Relaxed structures from a DFT study of the aqueous oxidation of the Ga-N bond of GaCl2(H2O)-NH2 (a cluster model of GaN) by Br2; 3 further explicit waters

They can include metastable forms and fragments. Learned potentials proposed many of the starting structures.

The reactants' complex (2 Br, 2 Cl, 1 Ga, 10 H, 1 N and 4 O atoms, singlet), relaxed in B3LYP-D4 in a continuum of water:
20
pbc="F F F"
O 1.147 1.113 0.629
Ga 1.842 -0.081 -0.578
Cl 2.799 0.9 -2.32
Cl 3.228 -1.435 0.487
N 0.415 -1.253 -1.32
Br -2.494 1.178 -0.658
Br -4.219 -0.446 -0.529
O -0.534 2.884 -0.774
O -0.404 -0.112 2.454
O -0.923 -2.346 0.974
H -0.244 -0.732 -1.907
H 0.608 1.798 0.181
H -0.12 -1.7 -0.543
H 0.808 -2.001 -1.901
H -0.293 3.037 -1.703
H -0.816 3.752 -0.439
H 0.185 0.369 1.809
H 0.148 -0.263 3.236
H -0.39 -3.077 1.322
H -0.739 -1.585 1.581

The products' complex (2 Br, 2 Cl, 1 Ga, 10 H, 1 N and 4 O atoms, singlet), relaxed in B3LYP-D4 in a continuum of water:
20
pbc="F F F"
O 0.794 2.13 -2.078
Ga 2.198 -0.805 0.36
Cl 3.17 -0.23 -1.569
Cl 1.782 1.03 1.528
N -1.069 0.412 -1.004
Br -2.299 -0.179 -2.322
Br 3.563 -2.326 1.54
O -2.366 0.948 1.323
O 0.512 -1.522 0.008
O -1.255 -1.411 2.124
H 0.67 2.351 -3.015
H 1.583 1.558 -2.059
H -0.472 -0.415 -0.691
H -0.438 1.147 -1.427
H -1.984 0.137 1.75
H 0.542 -2.36 -0.481
H -1.995 1.697 1.814
H -1.606 0.767 -0.157
H -0.745 -1.409 2.948
H -0.584 -1.52 1.408

A reactant or product on its own (1 Br, 2 H and 1 N atoms, singlet), relaxed in B3LYP-D4 in a continuum of water:
4
pbc="F F F"
N -0.023 -0.449 0.086
Br -1.091 1.014 -0.558
H 0.314 -0.125 0.999
H 0.8 -0.441 -0.527
